Relaxed structures: Fm-3m Li2Se(110) on F-43m ZnTe(110)

1 cell of Li2Se(110) on 1 of ZnTe(110), with [1-10] along [1-10]; the film is strained by +2.2% and +2.2% in the plane and −0.8% along its normal. The learned potential PET-MAD placed the film on the substrate, for up to three pairs of terminations. DFT then relaxed up to 6 Å on each side of the interface, with the rest of the substrate held and the rest of the film rigid, and the same atoms of each slab alone.

The interface (18 Li, 9 Se, 9 Te and 9 Zn atoms), relaxed in r2SCAN+rVV10:
45
Lattice="4.303 0 0 0 6.0853 0 0 0 50.4" pbc="T T F"
Te 2.148 4.4 7.13
Zn 4.298 5.62 7.858
Zn 2.15 3.059 9.391
Te 4.3 1.528 9.495
Te 2.152 4.547 11.599
Zn 0.001 6.075 11.642
Te 0 1.521 13.765
Zn 2.151 3.043 13.765
Zn 0 0 15.916
Te 2.151 4.564 15.916
Te 0 1.521 18.068
Zn 2.151 3.043 18.068
Zn 4.3 0.007 20.233
Te 2.15 4.575 20.193
Zn 2.146 3.035 22.318
Te 4.298 1.53 22.378
Te 2.141 4.518 24.481
Zn 4.292 6.052 24.499
Li 2.13 2.718 26.555
Se 4.285 1.186 26.703
Li 2.136 5.868 26.853
Li 4.279 2.725 28.751
Se 2.129 4.193 28.757
Li 4.28 5.694 28.761
Se 4.278 1.161 30.809
Li 2.125 2.666 30.827
Li 2.126 5.737 30.827
Li 4.276 2.687 32.89
Se 2.124 4.203 32.89
Li 4.274 5.72 32.889
Se 4.275 1.161 34.979
Li 2.123 2.678 34.978
Li 2.124 5.729 34.979
Li 4.276 2.687 37.068
Se 2.124 4.203 37.067
Li 4.274 5.72 37.067
Se 4.276 1.161 39.128
Li 2.126 2.67 39.144
Li 2.125 5.74 39.146
Li 4.277 2.668 41.22
Li 4.272 5.737 41.221
Se 2.127 4.203 41.27
Li 2.126 2.49 43.173
Li 2.128 5.914 43.178
Se 4.279 1.159 43.27

The strained slab of Fm-3m Li2Se(110) alone (18 Li and 9 Se atoms), relaxed in r2SCAN+rVV10:
27
Lattice="4.303 0 0 0 6.0853 0 0 0 30.24" pbc="T T F"
Se 4.282 1.161 6.829
Li 2.128 2.494 6.933
Li 2.13 5.914 6.93
Se 2.126 4.204 8.833
Li 4.279 2.674 8.877
Li 4.276 5.736 8.878
Se 4.277 1.161 10.973
Li 2.124 2.67 10.956
Li 2.126 5.738 10.955
Li 4.276 2.687 13.031
Se 2.124 4.203 13.031
Li 4.274 5.72 13.031
Se 4.275 1.161 15.12
Li 2.123 2.678 15.119
Li 2.124 5.729 15.12
Li 4.276 2.687 17.209
Se 2.124 4.203 17.208
Li 4.274 5.72 17.208
Se 4.276 1.161 19.269
Li 2.126 2.67 19.285
Li 2.125 5.74 19.287
Li 4.277 2.668 21.362
Se 2.127 4.203 21.411
Li 4.272 5.737 21.362
Li 2.126 2.49 23.314
Li 2.128 5.914 23.319
Se 4.279 1.159 23.411
